Relaxed structures: Rh(001) on WO3(001) (monoclinic tungsten trioxide structure)

The metal film is strained to fit the substrate, and the learned potential PET-MAD placed it. DFT then relaxed the substrate's upper half and the film's two nearest planes, with the rest of the film rigid.

The substrate's slab alone (48 O and 16 W atoms), relaxed in r2SCAN+rVV10:
64
Lattice="7.2767 0 0 0 7.4324 0 0 0 34.2397" pbc="T T F"
O 5.544 0.292 5.5
O 2.495 3.862 5.516
O 0.443 0.199 7.166
W 5.81 0.164 7.158
O 0.349 3.53 7.195
W 2.249 3.606 7.164
O 2.436 1.771 7.266
O 6.014 5.604 7.262
O 5.695 1.956 7.661
O 1.993 5.554 7.687
O 4.001 7.247 7.718
O 4.058 3.915 7.767
W 5.916 3.893 7.898
W 2.147 7.356 7.901
O 1.942 3.378 9.484
O 6.154 7.291 9.467
O 1.895 0.189 9.588
O 6.216 4.09 9.584
W 5.929 0.155 11.164
O 4.07 0.284 11.188
O 6.212 1.935 11.239
W 2.243 3.537 11.184
O 4.108 3.466 11.165
O 2.493 5.518 11.187
O 2.046 1.812 11.741
O 5.605 5.664 11.728
W 2.287 7.246 11.736
W 5.888 3.876 11.767
O 0.48 4.001 11.773
O 0.415 7.172 11.783
O 5.633 3.509 13.427
O 2.609 7.055 13.41
O 5.634 0.377 13.523
O 2.61 3.924 13.506
W 5.958 0.188 15.197
O 0.552 0.26 15.15
O 2.639 1.768 15.204
O 0.488 3.431 15.16
W 2.36 3.556 15.167
O 6.197 5.62 15.189
O 5.752 1.914 15.747
W 6.005 3.897 15.747
O 2.032 5.497 15.695
O 4.174 7.148 15.744
O 4.136 3.966 15.768
W 2.316 7.276 15.769
O 2.029 3.341 17.349
O 6.351 7.241 17.345
O 6.305 4.06 17.448
O 2.091 0.141 17.466
W 6.101 0.081 19.031
W 2.331 3.537 19.035
O 4.246 0.188 19.218
O 6.256 1.882 19.237
O 4.19 3.521 19.162
O 2.552 5.477 19.276
O 2.234 1.829 19.67
O 0.621 3.906 19.738
O 5.811 5.665 19.672
W 5.997 3.833 19.767
O 0.527 7.236 19.767
W 2.439 7.266 19.776
O 5.75 3.564 21.413
O 2.704 7.142 21.435

The strained film alone (32 Rh atoms), relaxed in r2SCAN+rVV10:
32
Lattice="7.2767 0 0 0 7.4324 0 0 0 34.2397" pbc="T T F"
Rh 3.064 1.095 23.389
Rh 6.702 1.095 23.389
Rh 1.245 2.953 23.389
Rh 4.883 2.953 23.389
Rh 3.064 4.811 23.389
Rh 6.702 4.811 23.389
Rh 1.245 6.669 23.389
Rh 4.883 6.669 23.389
Rh 1.242 1.094 25.289
Rh 4.881 1.094 25.289
Rh 3.061 2.952 25.289
Rh 6.7 2.952 25.289
Rh 1.242 4.81 25.289
Rh 4.881 4.81 25.289
Rh 3.061 6.668 25.289
Rh 6.7 6.668 25.289
Rh 3.061 1.094 27.241
Rh 6.699 1.094 27.241
Rh 1.242 2.952 27.241
Rh 4.88 2.952 27.241
Rh 3.061 4.81 27.241
Rh 6.699 4.81 27.241
Rh 1.242 6.668 27.241
Rh 4.88 6.668 27.241
Rh 1.242 1.094 29.135
Rh 4.88 1.094 29.135
Rh 3.061 2.952 29.135
Rh 6.699 2.952 29.135
Rh 1.242 4.81 29.135
Rh 4.88 4.81 29.135
Rh 3.061 6.668 29.135
Rh 6.699 6.668 29.135
